Relaxed surfaces of VTiMg2Rh4 (Fd-3m)

Miller indices refer to the conventional cell with roughly a = 12.2 Å. A slab's termination, or an adsorbate's site, needn't be the most stable one. Unless it was free, the lattice is the bulk crystal's, which may come from another functional.

A (311) slab (24 Mg, 48 Rh, 12 Ti and 12 V atoms), relaxed in PBEsol with the first 36 atoms held:
96
Lattice="8.5903 0 0 -4.2951 14.2454 0 0 0 25.691" pbc="T T F"
Mg 2.148 5.828 11.015
Mg 6.443 5.829 11.013
Mg -0.001 12.951 11.013
Mg 4.296 12.951 11.013
Rh 2.148 3.223 11.502
Rh 6.443 3.238 11.472
Rh -0.024 10.339 11.461
Rh 4.319 10.339 11.461
V 2.148 0.648 11.929
Ti 6.443 0.648 11.929
V 0 7.77 11.929
V 4.295 7.77 11.929
Rh 0.024 5.202 12.398
Rh 4.271 5.202 12.398
Rh -2.148 12.317 12.357
Rh 2.148 12.303 12.387
Mg 0.001 2.59 12.846
Mg 4.294 2.59 12.846
Mg -2.148 9.712 12.844
Mg 2.148 9.711 12.845
Rh 0.024 0.022 13.313
Rh 4.271 0.022 13.313
Rh -2.148 7.137 13.272
Rh 2.148 7.123 13.303
V 2.148 4.533 13.761
Ti 6.443 4.533 13.761
Ti 0 11.655 13.761
Ti 4.295 11.655 13.761
Rh 2.148 1.943 14.219
Rh 6.443 1.928 14.249
Rh 0.024 9.044 14.209
Rh 4.271 9.044 14.209
Mg 0.001 6.476 14.676
Mg 4.294 6.476 14.676
Mg -2.148 13.599 14.676
Mg 2.148 13.599 14.678
Mg 4.311 5.277 7.137
Mg 2.114 12.522 7.124
Rh 0.007 3.669 7.834
Rh -2.16 10.757 7.932
Rh 4.318 2.721 8.004
Rh 2.151 9.979 7.995
Ti 2.112 7.317 8.396
V 4.301 0.227 8.504
Rh 6.404 4.839 8.647
V -2.125 7.145 8.568
Rh 4.218 11.939 8.639
Rh 0.02 12.048 8.646
V -4.234 14.207 8.556
Rh 2.205 4.871 8.652
Mg 1.994 2.104 8.839
Mg 6.64 2.079 8.831
Mg 4.432 9.208 8.882
Mg -0.142 9.259 8.883
Rh 0.001 6.621 9.615
Rh 4.301 6.628 9.617
Rh -2.131 13.694 9.591
Rh 2.15 13.755 9.585
Ti 4.27 3.965 9.985
Ti 2.102 11.078 10
Ti 0.02 3.936 10.054
V -2.148 11.042 10.066
Rh 4.258 1.355 10.55
Rh 0.043 1.298 10.559
Rh -2.141 8.449 10.569
Rh 2.15 8.461 10.553
Rh 0.032 3.808 15.148
Rh 4.258 3.852 15.132
Rh -2.147 10.954 15.163
Rh 2.146 10.962 15.158
V 4.277 1.272 15.611
V 2.15 8.383 15.621
V 0.036 1.211 15.716
Ti -2.12 8.344 15.697
Rh 6.436 5.691 16.102
Rh 2.143 5.753 16.051
Rh 4.289 12.839 16.084
Rh -0.002 12.892 16.11
Mg 2.257 3.06 16.754
Mg 6.301 3.1 16.771
Mg 0.143 10.203 16.784
Mg 4.158 10.234 16.817
Rh 2.074 0.338 16.997
Rh 6.498 0.374 17.014
Rh -0.026 7.45 17.021
Rh 4.354 7.506 17.029
V 2.116 12.321 17.129
Ti 0.031 5.015 17.273
Ti 4.222 5.186 17.262
Ti -2.101 12.118 17.304
Rh 4.289 1.557 17.749
Rh -0.02 2.294 17.652
Rh -2.139 9.532 17.698
Rh 2.152 8.699 17.763
Mg -2.12 7.03 18.552
Mg 4.28 14.055 18.558

A (311) slab (24 Mg, 48 Rh, 12 Ti and 12 V atoms), relaxed in PBEsol with the first 40 atoms held:
96
Lattice="8.5903 0 0 -4.2951 14.2454 0 0 0 25.2624" pbc="T T F"
Rh -0.024 7.749 10.546
Rh 4.319 7.749 10.546
Rh 2.148 0.633 10.587
Rh 6.443 0.648 10.556
Mg -0.001 5.181 11.013
Mg 4.296 5.181 11.013
Mg -2.148 12.304 11.015
Mg 2.148 12.304 11.013
Rh -0.024 2.568 11.461
Rh 4.319 2.568 11.461
Rh -2.148 9.698 11.502
Rh 2.148 9.713 11.472
V 0 0 11.929
V 4.295 0 11.929
V -2.148 7.123 11.929
Ti 2.148 7.123 11.929
Rh 2.148 4.533 12.387
Rh 6.443 4.547 12.357
Rh -0.024 11.677 12.398
Rh 4.319 11.677 12.398
Mg 2.148 1.941 12.845
Mg 6.443 1.942 12.844
Mg -0.001 9.065 12.846
Mg 4.296 9.065 12.846
Rh -0.024 6.497 13.313
Rh 4.319 6.497 13.313
Rh -2.148 13.598 13.303
Rh 2.148 13.612 13.272
Ti 0 3.885 13.761
Ti 4.295 3.885 13.761
V -2.148 11.008 13.761
Ti 2.148 11.008 13.761
Rh 0.024 1.273 14.209
Rh 4.271 1.273 14.209
Rh -2.148 8.418 14.219
Rh 2.148 8.403 14.249
Mg 2.148 5.828 14.678
Mg 6.443 5.829 14.676
Mg -0.001 12.951 14.676
Mg 4.296 12.951 14.676
Mg 2.148 4.718 7.142
Mg 6.443 4.761 7.145
Mg 0.037 11.756 7.153
Mg 4.258 11.756 7.153
Rh 2.148 2.204 7.987
Rh 6.443 2.272 8.003
Rh -0.004 9.23 7.974
Rh 4.299 9.23 7.974
Ti -2.148 13.714 8.419
V -0.001 6.579 8.505
V 4.296 6.579 8.505
V 2.148 13.694 8.542
Rh -0.012 4.128 8.644
Rh 4.307 4.128 8.644
Rh -2.148 11.215 8.623
Rh 2.148 11.219 8.655
Mg -0.009 1.377 9.005
Mg 4.304 1.377 9.005
Mg -2.148 8.468 9.005
Mg 2.148 8.481 9.002
Rh 2.148 5.91 9.566
Rh 6.443 5.872 9.617
Rh 0.005 13.036 9.603
Rh 4.29 13.036 9.603
Ti 2.148 3.28 10.013
V 6.443 3.264 9.976
Ti -0.012 10.399 9.991
Ti 4.307 10.399 9.991
Rh 2.148 3.176 15.162
Rh 6.443 3.173 15.197
Rh -0.033 10.299 15.161
Rh 4.328 10.299 15.161
V 2.148 0.577 15.628
Ti 6.443 0.559 15.639
V -0.009 7.726 15.629
V 4.304 7.726 15.629
Rh 0.003 5.069 16.105
Rh 4.292 5.069 16.105
Rh 2.148 12.135 16.097
Rh -2.148 12.189 16.061
Mg 0.075 2.416 16.77
Mg 4.22 2.416 16.77
Mg -2.148 9.491 16.785
Mg 2.148 9.494 16.782
Rh 2.148 6.715 17.048
Rh 6.443 6.719 17.027
Rh 0.032 13.897 17.027
Rh 4.264 13.897 17.027
V 2.148 4.478 17.161
Ti 6.443 4.431 17.333
Ti -0.002 11.602 17.289
Ti 4.297 11.602 17.289
Rh 2.148 0.983 17.741
Rh 6.443 1.405 17.707
Rh 0.006 8.116 17.734
Rh 4.289 8.116 17.734

A (111) slab (16 Mg, 32 Rh, 8 Ti and 8 V atoms), relaxed in PBEsol with the first 24 atoms held:
64
Lattice="8.5903 0 0 -4.2951 7.4394 0 0 0 27.8702" pbc="T T F"
V 0 0 11.753
V 4.295 0 11.753
V -2.148 3.72 11.753
Ti 2.148 3.72 11.753
Rh -0.024 2.466 12.61
Rh 4.319 2.466 12.61
Rh -2.148 6.2 12.63
Rh 2.148 6.227 12.61
Mg 2.148 1.238 13.506
Mg 6.443 1.24 13.505
Mg -0.001 4.96 13.506
Mg 4.296 4.96 13.506
Rh -2.148 3.747 14.364
Rh 2.148 3.72 14.384
Rh -4.271 7.426 14.364
Rh -0.024 7.426 14.364
Ti 0 2.48 15.26
Ti 4.295 2.48 15.26
V -2.148 6.2 15.26
Ti 2.148 6.2 15.26
Rh 6.443 1.24 16.137
Rh 2.148 1.212 16.157
Rh -0.024 4.973 16.157
Rh 4.319 4.973 16.157
Rh -0.244 2.339 7.515
Rh 4.539 2.339 7.515
Rh -2.148 6.2 7.517
Rh 2.148 6.482 7.515
Ti 2.148 1.222 8.277
Ti -0.016 4.969 8.277
Ti 4.311 4.969 8.277
V 6.443 1.24 8.358
Rh 2.148 3.72 8.953
Rh -2.148 3.747 9.102
Rh -4.271 7.426 9.102
Rh -0.024 7.426 9.102
Mg 0.014 2.488 10.01
Mg 4.281 2.488 10.01
Mg -2.148 6.2 10.037
Mg 2.148 6.183 10.01
Rh 2.148 1.215 10.903
Rh 6.443 1.24 10.922
Rh -0.022 4.972 10.903
Rh 4.317 4.972 10.903
Mg 4.3 0.003 16.986
Mg 8.585 0.003 16.986
Mg 2.148 3.72 16.978
Mg 6.443 3.714 16.986
Rh -2.148 6.2 17.832
Rh 0.016 2.489 17.896
Rh 4.279 2.489 17.896
Rh 2.148 6.181 17.896
V 2.148 1.239 18.868
Ti 6.443 1.24 18.852
V -0.001 4.96 18.868
V 4.296 4.96 18.868
Rh 2.148 3.72 19.452
Rh -2.148 3.772 19.466
Rh -4.25 7.413 19.466
Rh -0.045 7.413 19.466
Mg 0.019 2.491 20.638
Mg 4.276 2.491 20.638
Mg -2.148 6.2 20.64
Mg 2.148 6.177 20.638

A (100) slab (16 Mg, 32 Rh, 8 Ti and 8 V atoms), relaxed in PBEsol with the first 32 atoms held:
64
Lattice="8.5903 0 0 0 8.5903 0 0 0 25.3648" pbc="T T F"
Rh 2.148 0 10.421
Rh 4.319 2.172 10.421
Rh 8.566 2.172 10.421
Rh 2.148 4.295 10.387
Rh 6.443 4.295 10.421
Rh 4.319 6.419 10.421
Rh 8.566 6.419 10.421
Rh 6.443 0 10.455
Mg 4.296 0 11.941
Mg 8.589 0 11.941
Ti 2.148 2.148 11.94
V 6.443 2.148 11.94
Mg 4.296 4.295 11.939
Mg 8.589 4.295 11.939
Ti 2.148 6.443 11.94
V 6.443 6.443 11.94
Rh 6.443 4.295 13.424
Rh 2.148 0 13.492
Rh 6.443 0 13.458
Rh 4.319 2.124 13.458
Rh 8.566 2.124 13.458
Rh 2.148 4.295 13.458
Rh 4.319 6.467 13.458
Rh 8.566 6.467 13.458
V 0 0 14.977
V 4.295 0 14.977
Mg 2.148 2.146 14.978
Mg 6.443 2.146 14.976
Ti 0 4.295 14.977
Ti 4.295 4.295 14.977
Mg 2.148 6.444 14.978
Mg 6.443 6.444 14.976
Rh 2.148 0 7.52
Rh 6.443 0 7.532
Rh 0 2.26 7.545
Rh 4.295 2.26 7.545
Rh 0 6.33 7.545
Rh 4.295 6.33 7.545
Rh 2.148 4.295 7.563
Rh 6.443 4.295 7.58
Ti 0.001 0 8.784
Ti 4.295 0 8.784
V 0.002 4.295 8.771
V 4.293 4.295 8.771
Mg 2.148 2.137 8.895
Mg 6.443 2.135 8.9
Mg 2.148 6.454 8.895
Mg 6.443 6.455 8.9
Rh 2.148 0 16.514
Rh 6.443 0 16.535
Rh 4.299 2.12 16.549
Rh 8.586 2.12 16.549
Rh 4.299 6.47 16.549
Rh 8.586 6.47 16.549
Rh 2.148 4.295 16.558
Rh 6.443 4.295 16.584
V 2.148 2.123 17.744
V 2.148 6.468 17.744
Ti 6.443 2.121 17.851
Ti 6.443 6.469 17.851
Mg 0.072 0 18.31
Mg 4.223 0 18.31
Mg 0.066 4.295 18.279
Mg 4.229 4.295 18.279
